Relaxed point defects in Ta2Hf7C4N5 (Fm-3m)

Each is one defect in a periodic cell, named by the atoms that it adds and removes. Nearby atoms may have rearranged, and its site needn't be the most stable one. Unless it was free, the lattice is the bulk crystal's, which may come from another functional.

One N vacancy (C12Hf21N14Ta6), relaxed in r2SCAN:
53
Lattice="6.814 0 -6.814 -6.814 -6.814 0 0 6.814 -6.814" pbc="T T T"
Ta 0 0 -11.419
Hf 2.226 2.226 -11.402
Hf 4.588 4.588 -11.402
N -2.256 -2.256 -9.07
Hf 0 -2.31 -9.124
N 2.256 -2.256 -9.07
Hf -2.31 0 -9.124
N 0 0 -9.052
Hf 2.31 0 -9.124
N -2.256 2.256 -9.07
Hf 0 2.31 -9.124
N 2.256 2.256 -9.07
Hf 4.588 2.226 -9.04
Hf 2.226 4.588 -9.04
Ta 0 -4.605 -6.814
Hf -2.31 -2.31 -6.814
Hf 2.31 -2.31 -6.814
N 0 -2.238 -6.814
Ta -4.605 0 -6.814
N -2.238 0 -6.814
Hf 0 0 -6.814
N 2.238 0 -6.814
Ta 4.605 0 -6.814
N 0 2.238 -6.814
Hf -2.31 2.31 -6.814
Hf 2.31 2.31 -6.814
C 4.543 2.271 -6.814
C 2.271 4.543 -6.814
Ta 0 4.605 -6.814
Hf -2.226 -4.588 -4.588
N -2.256 -2.256 -4.558
N 2.256 -2.256 -4.558
Hf -4.588 -2.226 -4.588
N 0 0 -4.576
N -2.256 2.256 -4.558
N 2.256 2.256 -4.558
C 0 -4.543 -4.543
Hf 0 -2.31 -4.504
C -4.543 0 -4.543
Hf -2.31 0 -4.504
Hf 2.31 0 -4.504
C 4.543 0 -4.543
Hf 0 2.31 -4.504
C 0 4.543 -4.543
C 0 -2.271 -2.271
C -2.271 0 -2.271
C 2.271 0 -2.271
C 0 2.271 -2.271
Hf -4.588 -4.588 -2.226
Hf -2.226 -2.226 -2.226
Ta 0 0 -2.209
C -4.543 -4.543 0
C -2.271 -2.271 0
